Relaxed point defects in HfTa5C6 (C2/m)

Each is one defect in a periodic cell, named by the atoms that it adds and removes. Nearby atoms may have rearranged, and its site needn't be the most stable one. Unless it was free, the lattice is the bulk crystal's, which may come from another functional.

W in place of one Hf atom (C36Hf5Ta30W), relaxed in r2SCAN:
72
Lattice="3.6699 0 -10.3605 10.0776 -4.76 -5.1735 -20.1552 0 10.347" pbc="T T T"
C 11.929 -4.758 -14.255
Ta 10.08 -4.758 -12.948
C 8.284 -4.758 -11.659
Hf 6.424 -4.758 -10.362
Ta 3.673 -3.145 -10.359
C 4.563 -4.758 -9.07
C 1.852 -3.148 -9.053
C 4.584 -1.577 -9.061
C 10.064 -4.758 -9.048
C 7.345 -3.155 -9.042
Ta 2.76 -4.758 -7.765
Ta 0.018 -3.174 -7.772
Ta 5.507 -3.178 -7.766
Ta 2.764 -1.567 -7.793
Ta 8.27 -4.758 -7.746
C 0.939 -4.758 -6.482
C 6.429 -4.758 -6.49
C -1.837 -3.153 -6.493
C 3.659 -3.151 -6.496
C 0.92 -1.599 -6.498
Hf -0.908 -4.758 -5.182
Hf 4.584 -4.758 -5.176
Ta -3.68 -3.189 -5.176
Ta 1.839 -3.173 -5.18
Ta 7.354 -3.189 -5.181
Ta -6.405 -1.612 -5.185
Ta -0.908 -1.59 -5.175
Ta 4.587 -1.591 -5.184
C -2.752 -4.758 -3.867
C 2.737 -4.758 -3.876
C -5.493 -3.179 -3.887
C 0.017 -3.151 -3.862
C 5.514 -3.154 -3.865
C -8.225 -1.608 -3.879
C -2.733 -1.601 -3.868
C 2.757 -1.6 -3.86
Ta -4.592 -4.758 -2.61
Ta 0.917 -4.758 -2.591
Ta -7.313 -3.188 -2.62
Ta -1.832 -3.177 -2.592
Ta 3.662 -3.174 -2.587
Ta -10.06 -1.582 -2.598
Ta -4.571 -1.578 -2.592
Ta 0.911 -1.567 -2.564
C -6.388 -4.758 -1.31
C -0.886 -4.758 -1.289
C -9.158 -3.157 -1.325
C -3.668 -3.157 -1.316
C 1.824 -3.148 -1.305
C -11.914 -1.603 -1.319
C -6.418 -1.605 -1.322
C -0.909 -1.577 -1.296
Hf -8.239 -4.758 -0.005
Hf -2.745 -4.758 0.004
Ta -10.986 -3.166 -0.002
Ta -5.49 -3.166 -0.01
Ta -13.757 -1.567 -0.003
Ta -8.239 -1.584 -0.006
Ta -2.724 -1.567 -0.008
C -4.609 -4.758 1.302
C -7.321 -3.156 1.313
C -10.061 -1.605 1.312
C -4.563 -1.602 1.308
Ta -6.409 -4.758 2.594
Ta -9.167 -3.189 2.61
Ta -11.909 -1.579 2.582
Ta -6.416 -1.582 2.586
C -8.246 -4.758 3.892
C -10.987 -3.179 3.877
C -13.746 -1.599 3.857
C -8.253 -1.608 3.868
W -10.067 -4.757 5.167

W in place of one Ta atom (C36Hf6Ta29W), relaxed in r2SCAN:
72
Lattice="3.6699 0 -10.3605 10.0776 -4.76 -5.1735 -20.1552 0 10.347" pbc="T T T"
Ta 6.413 -1.591 -10.355
Ta 3.668 -3.176 -10.346
C 1.821 0 -9.059
C 1.847 -3.158 -9.046
C 7.338 -3.156 -9.04
C 4.591 -1.606 -9.041
Ta 0.016 -3.191 -7.776
Ta 5.489 -3.191 -7.765
Ta 2.752 -1.599 -7.77
Ta 0.004 0 -7.772
C -1.833 -3.156 -6.501
C 3.658 -3.158 -6.495
C 0.914 -1.606 -6.5
C -1.815 0 -6.48
Ta -3.665 -3.169 -5.182
Ta 1.837 -3.176 -5.195
Ta 7.327 -3.17 -5.18
Ta -6.41 -1.584 -5.172
Ta -0.908 -1.591 -5.186
Ta 4.586 -1.59 -5.174
Hf -3.659 0 -5.182
C -5.487 -3.154 -3.867
C 0.013 -3.157 -3.868
C 5.506 -3.159 -3.861
C -8.23 -1.602 -3.872
C -2.74 -1.604 -3.866
C 2.757 -1.606 -3.867
C -5.515 0 -3.885
C -0.015 0 -3.884
Ta -7.325 -3.161 -2.597
Ta -1.83 -3.18 -2.591
Ta 3.665 -3.18 -2.589
Ta -10.061 -1.569 -2.603
Ta -4.589 -1.569 -2.591
Ta 0.917 -1.577 -2.59
W -7.325 0 -2.597
Ta -1.829 0 -2.595
C -9.163 -3.154 -1.327
C -3.671 -3.159 -1.319
C 1.822 -3.157 -1.313
C -11.911 -1.604 -1.328
C -6.42 -1.602 -1.322
C -0.922 -1.606 -1.313
C -9.136 0 -1.308
C -3.642 0 -1.292
Ta -10.985 -3.169 -0.012
Ta -5.492 -3.17 0
Ta -8.24 -1.584 -0.021
Ta -2.751 -1.59 -0.007
Hf -10.992 0 -0.012
Hf -5.506 0 -0.014
Hf -0.003 0 0.001
C -7.321 -3.154 1.307
C -10.064 -1.603 1.306
C -4.572 -1.601 1.313
C -12.836 0 1.286
C -7.346 0 1.287
Ta -9.16 -3.183 2.583
Ta -11.908 -1.581 2.582
Ta -6.412 -1.581 2.584
Ta -14.654 0 2.578
Ta -9.16 0 2.583
C -11 -3.154 3.86
C -13.749 -1.601 3.854
C -8.256 -1.603 3.861
C -16.472 0 3.865
C -10.974 0 3.88
Hf -18.318 0 5.166
Hf -12.815 0 5.181
C -14.678 0 6.459
Ta -16.491 0 7.762
C -18.305 0 9.051

W in place of one C atom (C35Hf6Ta30W), relaxed in r2SCAN:
72
Lattice="3.6699 0 -10.3605 10.0776 -4.76 -5.1735 -20.1552 0 10.347" pbc="T T T"
C 8.288 -4.725 -11.651
Hf 6.427 -4.75 -10.352
Ta 3.678 -3.182 -10.346
C 1.781 -0.115 -9.171
C 10.069 -4.73 -9.066
C 7.321 -3.149 -9.05
C 4.604 -1.61 -9.057
C 1.886 -3.186 -9.027
Ta 5.466 -3.213 -7.756
Ta 2.761 -1.59 -7.77
Ta 0.01 -0.015 -7.789
Ta 2.761 -4.757 -7.746
Ta 0.091 -3.166 -7.696
C 3.659 -3.152 -6.485
C -1.828 -3.117 -6.509
C 0.93 -1.551 -6.487
C 0.891 -4.697 -6.444
Ta 7.269 -3.195 -5.277
Hf -0.989 -4.68 -5.17
Ta -3.677 -3.151 -5.188
Ta 1.861 -3.08 -5.183
Ta -0.887 -1.551 -5.188
Ta 4.58 -1.596 -5.171
C -5.451 -3.191 -3.97
C -2.791 -4.751 -3.885
C 5.508 -3.174 -3.873
C 0.003 -3.111 -3.854
C -8.239 -1.629 -3.945
C -2.751 -1.604 -3.873
C 2.774 -1.562 -3.853
C -5.517 -0.018 -3.886
C 2.724 -4.667 -3.812
Ta -7.357 -3.317 -3.073
Ta -1.866 -3.163 -2.589
Ta 3.676 -3.166 -2.592
Ta -10.06 -1.593 -2.575
Ta -4.598 -1.584 -2.604
Ta 0.925 -1.554 -2.623
Ta -1.832 -0.002 -2.619
Ta 0.892 -4.675 -2.503
C -0.914 -1.622 -1.351
C -0.904 -4.744 -1.308
C -6.363 -4.633 -1.315
C -3.606 -3.203 -1.33
C -9.062 -3.087 -1.306
C 1.834 -3.13 -1.301
C -11.902 -1.582 -1.311
C -3.663 -0.035 -1.33
W -6.867 -2.336 -1.005
Hf 0.034 -0.049 -0.111
Hf -8.221 -4.726 -0.005
Ta -10.992 -3.152 -0.005
Ta -13.738 -1.581 -0.035
Ta -2.709 -1.587 -0.035
Hf -5.512 -0.008 0.005
Ta -5.07 -3.278 0.209
Ta -8.533 -1.242 0.246
C -7.257 -3.06 1.228
C -10.211 -1.577 1.391
C -4.51 -1.578 1.361
Ta -6.393 -4.759 2.588
Ta -9.17 -3.16 2.577
Ta -11.93 -1.589 2.572
Ta -6.407 -1.575 2.611
Ta -14.668 -0.027 2.575
C -8.202 -4.742 3.836
C -11.015 -3.171 3.819
C -13.776 -1.601 3.839
C -8.235 -1.575 3.843
Ta -10.052 -1.581 5.121
Hf -12.742 -0.058 5.175
C -14.59 -0.111 6.562
